Relaxed structures from a DFT study of an N vacancy near the interface of SiO2 on Si3N4

They can include metastable forms and reference structures, such as a clean host or a free molecule. Learned potentials proposed many of the starting structures, and made any amorphous part.

A periodic cell (H11N80O75Si97, charge -1), relaxed in r2SCAN:
263
Lattice="11.3 0 0 0 11.3 0 0.0291 0.0511 25.4063" pbc="T T T"
O 6.322 10.151 0.111
Si 6.886 8.629 0.226
N 1.81 6.475 0.317
Si 3.233 9.746 0.285
O 10.51 10.599 0.322
O 9.005 5.928 0.372
N 10.739 7.873 0.416
Si 9.66 2.267 0.687
O 5.002 5.939 0.787
N 4.205 8.38 0.792
N 1.692 9.281 0.85
O 11.118 2.959 0.911
Si 1.179 2.018 1.058
Si 6.136 4.822 1.091
N 3.802 11.163 1.056
N 8.335 3.121 1.282
Si 3.5 3.837 1.31
Si 5.535 10.932 1.256
Si 10.031 6.632 1.41
N 6.297 1.06 1.587
O 2.586 2.543 1.66
N 5.109 3.529 1.713
N 9.287 0.887 1.831
N 6.65 7.976 1.812
Si 1.549 6.145 1.945
Si 10.639 11.139 1.888
N 11.227 5.519 1.984
Si 7.8 1.617 2.066
N 0.693 0.895 2.216
N 2.736 4.974 2.309
N 7.13 5.302 2.429
Si 5.053 8.433 2.359
Si 1.332 9.207 2.558
Si 5.544 2.171 2.707
Si 8.064 3.914 2.799
N 11.008 9.778 2.846
N 5.232 10.075 2.769
N 9.178 7.127 2.893
Si 3.781 11.039 2.86
Si 7.422 6.947 2.95
N 1.507 7.556 3.05
H 10.296 9.062 2.953
N 7.098 2.565 3.396
Si 11.009 4.633 3.445
H 3.656 6.907 3.474
N 2.409 10.204 3.481
N 4.334 1.28 3.598
N 0.908 3.443 3.723
N 9.521 3.867 3.725
N 4.438 7.51 3.678
Si 0.734 1.713 3.837
Si 2.414 4.259 3.832
H 9.748 1.867 4.132
N 10.503 1.296 4.473
Si 9.693 6.734 4.537
N 11.199 6.013 4.622
N 6.865 7.405 4.572
N 2.456 5.688 4.705
Si 1.382 6.938 4.711
N 2.002 1.163 4.877
N 3.48 3.546 4.955
Si 3.566 1.882 5.081
N 8.473 5.568 5.114
Si 1.935 10.736 5.086
H 7.471 2.452 5.201
Si 5.28 7.239 5.156
Si 9.072 4.031 5.456
N 0.385 10.438 5.684
Si 10.345 0.334 5.827
N 9.312 7.793 5.843
N 8.135 2.697 5.943
Si 3.35 5.005 5.939
Si 7.826 6.869 5.922
N 4.902 5.697 6.003
H 5.632 10.735 6.125
N 1.895 7.714 6.192
N 3.129 10.158 6.189
N 8.987 10.683 6.278
H 10.908 4.997 6.377
N 5.11 8.31 6.544
N 4.254 1.546 6.62
N 10.225 4.299 6.645
Si 3.395 8.552 6.788
Si 4.417 11.128 6.838
Si 9.366 9.092 6.904
N 2.317 5.163 7.342
N 10.793 0.849 7.368
Si 5.839 5.286 7.412
N 7.038 6.58 7.39
Si 0.437 10.662 7.402
Si 7.522 2.483 7.536
N 6.123 3.569 7.564
Si 1.872 6.789 7.718
N 7.751 9.166 7.748
Si 8.053 10.901 7.75
N 6.86 0.845 7.853
Si 6.369 8.165 7.854
N 10.831 9.291 7.938
Si 4.734 2.574 8.027
N 1.688 0.212 8.209
Si 10.305 3.764 8.234
N 0.638 3.136 8.255
N 3.21 7.687 8.298
Si 0.561 1.476 8.54
N 8.965 2.704 8.502
N 4.365 10.769 8.528
Si 2.008 4.038 8.605
N 3.327 3.077 8.846
N 4.951 5.555 8.835
N 0.612 6.952 8.902
Si 5.696 0.378 9.171
N 8.894 11.155 9.227
Si 0.324 8.617 9.286
Si 4.337 7.028 9.43
Si 2.757 10.93 9.419
N 5.651 8.167 9.466
Si 9.424 1.475 9.644
N 5.256 1.924 9.59
N 10.238 4.875 9.554
H 5.291 4.965 9.588
N 1.766 9.517 9.873
N 11.075 1.361 10.075
N 1.747 4.861 10.11
Si 0.279 5.738 10.147
H 9.492 4.661 10.202
Si 3.707 2.221 10.365
N 6.402 10.712 10.382
N 2.936 0.77 10.624
Si 7.993 11.222 10.668
N 10.897 8.714 10.846
N 8.31 1.608 10.935
H 8.804 7.03 10.925
Si 5.887 9.16 10.852
N 3.88 6.529 11.02
Si 2.946 5.026 11.303
Si 1.142 9.357 11.467
N 3.681 3.491 11.633
Si 9.994 7.52 11.621
Si 0.59 1.333 11.684
N 11.174 6.269 11.799
O 7.128 8.654 11.834
N 4.542 9.206 11.96
Si 3.759 7.679 12.3
N 0.764 10.763 12.281
N 8.553 10.84 12.259
N 2.039 8.084 12.417
Si 8.77 1.288 12.534
O 2.238 5.446 12.732
N 10.341 1.765 12.771
Si 1.169 6.652 12.886
Si 8.012 9.461 12.936
O 5.56 4.582 13.039
Si 4.34 3.479 13.246
N 9.391 8.239 13.195
Si 4.546 10.354 13.332
O 7.5 1.644 13.49
O 4.958 2.048 13.598
H 10.162 8.799 13.582
N 4.644 7.007 13.736
O 3.083 10.974 13.659
Si 6.075 0.929 13.808
Si 1.469 10.807 13.797
O 7.428 6.578 13.929
Si 5.914 5.849 13.956
Si 11.235 2.007 14.149
O 0.966 3.247 14.342
O 0.71 6.901 14.444
O 0.746 0.668 14.64
O 3.447 3.787 14.618
Si 8.335 7.749 14.591
N 7.573 9.301 14.617
O 1.121 9.486 14.702
N 4.873 9.517 14.854
Si 4.452 7.918 15.184
O 6.332 0.395 15.341
O 10.152 2.273 15.342
O 6.073 5.148 15.418
Si 1.38 8.067 15.392
Si 2.124 3.311 15.46
Si 6.294 10.091 15.592
O 2.936 7.742 15.67
O 9.214 7.612 15.911
O 2.351 1.863 16.239
O 5.488 7.409 16.366
O 1.516 4.357 16.608
Si 6.207 5.999 16.774
Si 10.226 1.95 16.894
O 10.377 5.62 16.912
O 0.776 8.141 16.894
O 8.731 1.486 17.242
O 6.237 9.935 17.225
Si 1.651 0.835 17.337
O 0.042 0.859 17.293
Si 9.262 6.713 17.275
O 7.718 6.189 17.35
O 1.956 10.504 17.443
Si 0.177 4.593 17.52
O 10.64 3.242 17.768
O 5.397 5.164 17.852
Si 1.207 9.186 18.074
O 4.657 2.76 18.351
Si 7.936 1.784 18.591
O 7.243 3.253 18.575
Si 5.842 10.736 18.592
O 4.373 0.11 18.704
O 2.241 1.49 18.711
O 9.636 7.486 18.659
O 11.095 9.66 18.728
O 6.794 0.701 18.764
Si 5.757 3.883 18.756
O 0.53 5.173 18.976
Si 3.806 1.589 19.092
O 2.08 8.339 19.188
Si 9.973 8.826 19.54
O 8.995 1.532 19.776
O 8.563 9.578 19.76
O 6.033 9.803 19.915
O 5.713 4.535 20.229
O 3.836 6.521 20.227
Si 2.509 7.441 20.49
O 3.9 2.069 20.638
Si 0.724 4.969 20.56
O 1.817 3.781 20.714
Si 7.366 9.815 20.846
O 1.335 6.42 21.014
O 10.594 8.723 21.05
Si 4.823 5.561 21.11
Si 8.944 0.974 21.287
O 10.643 4.529 21.349
Si 3.113 3.196 21.489
O 7.652 11.285 21.521
O 10.231 0.049 21.6
O 2.907 8.459 21.701
O 3.956 4.499 21.984
O 5.797 6.479 21.992
O 7.276 8.661 21.979
O 8.943 2.374 22.113
Si 10.844 9.947 22.122
O 1.126 10.256 22.329
Si 10.037 3.518 22.509
O 2.646 2.402 22.791
Si 6.819 7.368 22.87
Si 2.202 9.21 22.94
O 11.285 2.64 23.016
O 8.108 6.46 23.27
O 10.149 9.463 23.492
Si 1.416 2.901 23.682
O 9.348 4.307 23.746
O 1.463 4.585 23.736
O 1.288 8.15 23.767
O 3.689 6.54 23.983
O 3.234 9.838 24.034
N 6.124 7.781 24.378
Si 8.342 5.36 24.455
Si 2.551 5.493 24.558
H 9.555 1.811 24.732
O 1.53 1.846 24.907
O 6.922 4.776 25.022
Si 4.709 7.172 25.12
Si 9.978 9.276 25.085
O 3.379 4.234 25.162
O 8.457 8.885 25.327
Si 1.093 7.998 25.363

A periodic cell (H11N80O75Si97, charge -1), relaxed in r2SCAN:
263
Lattice="11.3 0 0 0 11.3 0 0.0291 0.0511 25.4063" pbc="T T T"
O 6.312 10.152 0.129
Si 6.88 8.63 0.235
N 1.804 6.476 0.337
Si 3.222 9.739 0.3
O 10.515 10.595 0.31
O 9.027 5.895 0.358
N 10.726 7.873 0.421
Si 9.646 2.266 0.677
O 5.006 5.935 0.783
N 4.197 8.375 0.808
O 11.099 2.961 0.926
N 1.684 9.276 0.87
Si 1.167 2.026 1.047
Si 6.14 4.815 1.076
N 3.788 11.157 1.077
N 8.319 3.114 1.281
Si 3.492 3.841 1.318
Si 5.521 10.925 1.273
Si 10.022 6.625 1.409
N 6.281 1.054 1.603
O 2.572 2.547 1.66
N 5.104 3.526 1.714
N 9.275 0.879 1.811
N 6.64 7.975 1.824
Si 10.634 11.136 1.874
N 11.22 5.519 2.002
Si 1.542 6.142 1.963
Si 7.789 1.611 2.065
N 0.69 0.893 2.206
N 2.732 4.971 2.331
N 7.124 5.298 2.425
Si 5.043 8.428 2.374
Si 1.32 9.203 2.572
Si 5.532 2.171 2.717
Si 8.053 3.909 2.795
N 10.995 9.78 2.845
N 5.221 10.07 2.79
N 9.163 7.121 2.898
H 10.283 9.064 2.946
Si 3.77 11.034 2.88
Si 7.407 6.941 2.959
N 1.495 7.554 3.071
N 7.09 2.561 3.4
Si 10.994 4.632 3.46
H 3.633 6.915 3.49
N 2.4 10.195 3.505
N 4.322 1.28 3.624
N 0.893 3.438 3.738
N 9.501 3.865 3.734
N 4.422 7.507 3.697
Si 0.723 1.705 3.828
Si 2.401 4.253 3.85
H 9.738 1.878 4.1
N 10.479 1.284 4.439
Si 9.67 6.737 4.546
N 11.177 6.016 4.641
N 6.841 7.401 4.586
N 2.435 5.68 4.729
Si 1.364 6.934 4.73
N 1.978 1.153 4.895
N 3.459 3.537 4.985
Si 3.545 1.873 5.109
N 8.448 5.574 5.121
Si 1.916 10.725 5.101
H 7.403 2.481 5.211
Si 5.261 7.234 5.178
Si 9.032 4.033 5.457
N 0.35 10.413 5.666
Si 10.303 0.312 5.778
Si 7.798 6.867 5.94
N 9.281 7.796 5.855
N 8.061 2.726 5.959
Si 3.333 5.002 5.962
N 4.888 5.686 6.033
N 1.882 7.714 6.21
N 3.102 10.161 6.234
N 8.932 10.694 6.266
H 10.874 4.998 6.353
H 5.574 10.687 6.428
N 10.196 4.299 6.634
N 5.09 8.296 6.575
N 4.201 1.546 6.678
Si 3.379 8.543 6.809
Si 9.31 9.101 6.907
Si 4.307 11.146 6.987
N 10.768 0.861 7.3
N 2.308 5.182 7.368
N 7.021 6.576 7.42
Si 0.383 10.646 7.38
Si 5.803 5.298 7.464
Si 7.476 2.505 7.56
N 6.072 3.568 7.659
Si 1.859 6.806 7.747
Si 7.994 10.917 7.747
N 7.71 9.181 7.752
N 6.806 0.884 7.929
Si 6.347 8.16 7.91
N 10.781 9.294 7.943
Si 4.687 2.564 8.094
N 1.654 0.207 8.161
N 0.607 3.166 8.248
Si 10.273 3.799 8.229
N 3.188 7.715 8.333
Si 0.554 1.502 8.414
N 8.947 2.721 8.487
Si 1.973 4.074 8.628
N 4.239 10.861 8.714
N 3.266 3.082 8.866
N 4.921 5.589 8.884
N 0.598 6.952 8.921
N 8.899 11.169 9.173
Si 5.682 0.398 9.278
Si 0.25 8.603 9.3
Si 4.315 7.071 9.488
N 5.643 8.204 9.53
Si 2.609 10.967 9.469
Si 9.413 1.474 9.584
N 10.227 4.876 9.561
H 5.285 5.023 9.644
N 5.108 1.891 9.708
N 1.694 9.548 9.889
N 11.097 1.295 9.961
N 1.727 4.841 10.155
H 9.421 4.764 10.16
Si 0.26 5.741 10.19
Si 3.572 2.309 10.42
N 6.468 10.729 10.404
N 2.419 0.999 10.693
Si 8.107 11.172 10.689
N 10.888 8.658 10.869
N 8.435 1.594 10.955
H 8.764 7.045 11.04
Si 5.838 9.222 10.961
N 3.828 6.56 11.058
Si 0.626 0.9 11.394
Si 2.942 5.048 11.359
Si 1.133 9.225 11.481
N 3.693 3.506 11.678
N 11.163 6.232 11.814
Si 9.958 7.519 11.755
N 4.398 9.284 11.931
O 7.016 8.894 12.061
N 8.864 10.755 12.183
Si 3.731 7.739 12.34
N 0.827 10.698 12.261
Si 9.084 1.211 12.479
N 1.975 8.039 12.463
N 10.776 1.704 12.572
O 2.221 5.398 12.781
O 5.609 4.757 12.934
Si 1.13 6.582 12.94
Si 7.548 10.124 13.093
Si 4.625 3.457 13.184
O 5.559 2.169 13.255
N 9.638 8.085 13.321
Si 4.441 10.533 13.409
O 8.033 1.612 13.634
H 10.318 8.773 13.634
Si 6.444 0.841 13.692
N 4.605 7.087 13.752
Si 5.952 5.998 13.912
O 7.402 6.784 13.905
Si 1.302 10.621 13.897
O 2.88 10.707 13.917
Si 0.063 1.95 14.132
O 1.298 2.983 14.113
O 0.8 6.732 14.535
Si 8.423 7.933 14.504
O 3.706 3.575 14.588
O 0.611 0.528 14.681
O 0.756 9.315 14.683
N 7.7 9.471 14.708
N 4.972 9.597 14.853
Si 4.475 8.035 15.192
O 6.371 0.511 15.331
O 10.308 2.426 15.251
O 6.11 5.221 15.338
Si 2.313 3.186 15.367
Si 1.329 7.996 15.424
O 2.923 7.965 15.623
Si 6.368 10.204 15.609
O 9.173 7.682 15.926
O 2.433 1.755 16.183
O 1.534 4.249 16.413
O 5.452 7.43 16.383
Si 6.232 6.033 16.721
Si 10.267 2.018 16.814
O 10.442 5.668 16.85
O 0.809 8.066 16.954
O 8.764 1.565 17.133
O 0.068 0.92 17.238
Si 9.274 6.732 17.218
O 6.258 9.986 17.234
Si 1.676 0.819 17.32
O 7.742 6.163 17.329
Si 0.242 4.607 17.397
O 1.935 10.489 17.426
O 10.657 3.298 17.703
O 5.421 5.153 17.775
Si 1.214 9.17 18.085
O 4.676 2.785 18.351
Si 7.981 1.806 18.512
O 7.28 3.271 18.546
O 9.657 7.452 18.649
Si 5.865 10.777 18.586
O 4.391 0.139 18.703
O 6.832 0.737 18.725
O 2.258 1.51 18.679
Si 5.795 3.907 18.711
O 11.097 9.647 18.725
O 0.685 5.14 18.856
Si 3.822 1.612 19.079
O 2.117 8.382 19.211
Si 9.974 8.793 19.522
O 9.058 1.507 19.68
O 8.565 9.548 19.752
O 6.04 9.85 19.918
O 5.754 4.578 20.181
O 3.86 6.539 20.214
Si 0.765 4.964 20.46
Si 2.53 7.448 20.483
O 3.909 2.067 20.634
O 1.847 3.783 20.695
Si 7.378 9.833 20.831
O 1.341 6.418 20.946
O 10.594 8.71 21.041
Si 4.856 5.576 21.08
Si 8.985 0.982 21.205
O 10.67 4.533 21.242
Si 3.139 3.208 21.478
O 7.689 11.311 21.477
O 10.259 0.049 21.565
O 2.911 8.432 21.729
O 8.977 2.395 22.012
O 3.997 4.506 21.955
O 5.811 6.493 21.991
O 7.264 8.7 21.991
Si 10.843 9.939 22.101
O 1.125 10.239 22.331
Si 10.054 3.548 22.421
O 2.664 2.438 22.794
Si 6.817 7.397 22.867
Si 2.197 9.196 22.949
O 11.293 2.679 22.973
O 8.113 6.503 23.279
O 10.138 9.469 23.479
Si 1.414 2.93 23.659
O 9.34 4.332 23.659
O 1.46 4.612 23.734
O 1.278 8.145 23.784
O 3.681 6.55 23.994
O 3.221 9.831 24.052
Si 8.351 5.366 24.424
N 6.117 7.792 24.384
Si 2.544 5.505 24.567
H 9.55 1.836 24.711
O 1.506 1.877 24.892
O 6.934 4.778 25.009
Si 4.708 7.176 25.125
Si 9.971 9.275 25.071
O 3.366 4.244 25.175
O 8.451 8.891 25.339
Si 1.082 7.996 25.377

A periodic cell (H11N80O75Si97, net moment 1 μB), relaxed in r2SCAN:
263
Lattice="11.3 0 0 0 11.3 0 0.0291 0.0511 25.4063" pbc="T T T"
O 6.306 10.156 0.131
Si 6.873 8.635 0.235
N 1.799 6.481 0.338
Si 3.215 9.744 0.303
O 10.508 10.597 0.312
O 9.02 5.894 0.358
N 10.72 7.876 0.421
Si 9.638 2.268 0.679
O 4.997 5.939 0.784
N 4.19 8.379 0.809
O 11.089 2.964 0.934
N 1.676 9.279 0.872
Si 1.158 2.029 1.05
Si 6.131 4.817 1.073
N 3.779 11.161 1.081
N 8.308 3.113 1.28
Si 3.484 3.843 1.318
Si 5.513 10.928 1.274
Si 10.017 6.625 1.404
N 6.272 1.056 1.607
O 2.563 2.55 1.662
N 5.095 3.529 1.716
N 9.269 0.881 1.817
N 6.633 7.979 1.825
Si 10.626 11.137 1.875
N 11.214 5.521 2.001
Si 1.536 6.144 1.961
Si 7.781 1.61 2.066
N 0.682 0.894 2.211
N 2.726 4.975 2.335
N 7.116 5.3 2.424
Si 5.035 8.431 2.371
Si 1.31 9.204 2.572
Si 5.525 2.174 2.717
Si 8.044 3.909 2.791
N 10.986 9.782 2.85
N 5.212 10.072 2.794
N 9.157 7.119 2.897
H 10.274 9.064 2.941
Si 3.762 11.034 2.879
Si 7.401 6.941 2.951
N 1.487 7.555 3.075
N 7.083 2.563 3.404
Si 10.989 4.628 3.453
H 3.626 6.914 3.484
N 2.391 10.195 3.508
N 4.313 1.281 3.627
N 0.888 3.437 3.742
N 9.496 3.861 3.729
N 4.413 7.507 3.696
Si 0.716 1.705 3.827
Si 2.394 4.254 3.85
H 9.726 1.86 4.086
N 10.473 1.288 4.448
Si 9.664 6.731 4.538
N 11.17 6.01 4.642
N 6.836 7.397 4.586
N 2.427 5.679 4.735
Si 1.354 6.932 4.727
N 1.967 1.151 4.904
N 3.449 3.535 4.992
Si 3.535 1.871 5.104
N 8.443 5.565 5.121
Si 1.906 10.723 5.097
H 7.408 2.469 5.2
Si 5.254 7.229 5.168
Si 9.03 4.024 5.448
N 0.341 10.409 5.671
Si 10.294 0.309 5.777
Si 7.793 6.857 5.932
N 9.275 7.789 5.855
N 8.062 2.714 5.955
Si 3.325 4.998 5.961
N 4.881 5.683 6.03
N 1.871 7.71 6.217
N 3.091 10.154 6.237
H 10.87 4.989 6.344
N 8.927 10.687 6.274
H 5.572 10.683 6.418
N 10.191 4.292 6.632
N 5.082 8.289 6.576
N 4.191 1.54 6.681
Si 3.369 8.536 6.804
Si 9.304 9.09 6.904
Si 4.303 11.138 6.973
N 10.751 0.852 7.311
N 2.301 5.178 7.376
Si 5.803 5.289 7.447
N 7.018 6.57 7.416
Si 0.374 10.639 7.379
Si 7.473 2.498 7.549
N 6.069 3.558 7.651
Si 1.849 6.8 7.746
Si 7.991 10.908 7.748
N 7.705 9.175 7.764
N 6.804 0.875 7.93
Si 6.342 8.15 7.888
N 10.771 9.29 7.954
Si 4.68 2.562 8.082
N 1.647 0.203 8.157
Si 10.264 3.799 8.226
N 0.597 3.162 8.255
N 3.183 7.706 8.336
Si 0.548 1.498 8.406
N 8.939 2.719 8.49
Si 1.964 4.069 8.628
N 4.238 10.85 8.708
N 3.262 3.081 8.87
N 4.924 5.572 8.872
N 0.597 6.947 8.938
N 8.882 11.171 9.192
Si 5.673 0.397 9.26
Si 0.246 8.598 9.302
Si 4.311 7.045 9.468
N 5.637 8.187 9.521
Si 2.607 10.959 9.451
Si 9.418 1.475 9.578
N 10.221 4.867 9.569
H 5.295 5.009 9.631
N 5.106 1.887 9.704
N 1.698 9.542 9.888
N 11.099 1.284 9.964
H 9.392 4.79 10.141
N 1.713 4.823 10.168
Si 0.25 5.734 10.198
Si 3.57 2.299 10.409
N 6.446 10.737 10.417
N 2.428 0.984 10.689
Si 8.082 11.2 10.693
N 10.891 8.665 10.88
Si 5.843 9.205 10.915
N 8.449 1.61 10.97
N 3.843 6.513 11.046
H 8.76 7.057 11.059
Si 0.652 0.887 11.378
Si 2.93 5.019 11.361
Si 1.145 9.215 11.478
N 3.687 3.478 11.693
N 11.156 6.235 11.83
Si 9.96 7.53 11.766
N 4.402 9.224 11.922
O 6.99 8.9 12.06
N 8.803 10.787 12.22
Si 3.734 7.659 12.329
N 0.853 10.687 12.266
N 2 8.02 12.45
Si 9.123 1.23 12.474
N 10.805 1.688 12.578
O 2.227 5.398 12.788
Si 1.129 6.581 12.945
O 5.661 4.665 12.954
Si 7.507 10.106 13.091
Si 4.609 3.417 13.195
O 5.468 2.041 13.287
N 9.621 8.137 13.323
Si 4.468 10.329 13.348
H 10.267 8.871 13.598
O 8.085 1.681 13.662
N 4.644 7.029 13.734
O 3.017 10.949 13.738
Si 6.584 0.953 13.782
Si 5.998 5.936 13.906
O 7.427 6.764 13.881
Si 1.435 10.681 13.864
Si 0.102 1.951 14.136
O 1.308 3.013 14.131
O 0.797 6.774 14.533
Si 8.41 7.934 14.506
O 3.723 3.569 14.6
O 0.703 0.544 14.67
O 1.047 9.358 14.687
N 7.625 9.47 14.698
N 4.906 9.549 14.851
O 10.314 2.389 15.232
Si 4.504 7.938 15.198
O 6.335 0.504 15.345
O 6.176 5.175 15.335
Si 2.322 3.202 15.392
Si 1.405 7.983 15.448
Si 6.304 10.184 15.626
O 2.985 7.788 15.696
O 9.139 7.716 15.936
O 2.442 1.775 16.207
O 5.56 7.407 16.338
O 1.562 4.28 16.422
Si 6.299 5.991 16.719
Si 10.268 2.033 16.809
O 10.491 5.717 16.823
O 0.818 8.115 16.941
O 8.759 1.597 17.118
O 0.07 0.938 17.236
Si 9.306 6.748 17.22
O 6.162 9.974 17.232
Si 1.676 0.842 17.347
O 7.799 6.117 17.33
Si 0.262 4.637 17.398
O 1.947 10.516 17.444
O 10.657 3.333 17.663
O 5.444 5.15 17.763
Si 1.215 9.199 18.1
O 4.663 2.797 18.353
Si 7.977 1.804 18.509
O 7.267 3.261 18.563
O 9.677 7.471 18.643
Si 5.836 10.781 18.605
O 4.375 0.16 18.735
O 6.838 0.715 18.667
O 2.245 1.538 18.704
Si 5.788 3.91 18.726
O 11.092 9.672 18.723
O 0.682 5.151 18.864
Si 3.811 1.637 19.105
O 2.111 8.396 19.211
Si 9.976 8.812 19.529
O 9.057 1.492 19.665
O 8.556 9.548 19.747
O 6.034 9.851 19.922
O 5.738 4.595 20.183
O 3.851 6.551 20.213
Si 0.762 4.979 20.473
Si 2.524 7.463 20.491
O 3.915 2.097 20.651
O 1.85 3.803 20.702
Si 7.376 9.837 20.837
O 1.331 6.437 20.949
O 10.598 8.724 21.041
Si 4.847 5.595 21.088
Si 8.983 0.989 21.201
O 10.665 4.545 21.242
Si 3.136 3.231 21.497
O 7.681 11.323 21.463
O 10.252 0.056 21.566
O 2.908 8.449 21.73
O 8.971 2.408 21.99
O 3.993 4.529 21.971
O 5.808 6.514 21.983
O 7.267 8.711 21.998
Si 10.841 9.951 22.11
O 1.122 10.253 22.337
Si 10.047 3.556 22.42
O 2.657 2.45 22.803
Si 6.815 7.406 22.872
O 11.284 2.684 22.969
Si 2.193 9.209 22.955
O 8.107 6.507 23.28
O 10.131 9.474 23.48
Si 1.401 2.936 23.665
O 9.329 4.333 23.657
O 1.447 4.619 23.736
O 1.274 8.153 23.784
O 3.673 6.555 23.993
O 3.218 9.841 24.056
Si 8.343 5.368 24.423
N 6.11 7.797 24.385
Si 2.536 5.51 24.567
H 9.547 1.834 24.713
O 1.492 1.88 24.894
O 6.925 4.781 25.008
Si 4.7 7.179 25.124
Si 9.963 9.278 25.072
O 3.356 4.247 25.175
O 8.444 8.892 25.339
Si 1.076 8 25.377
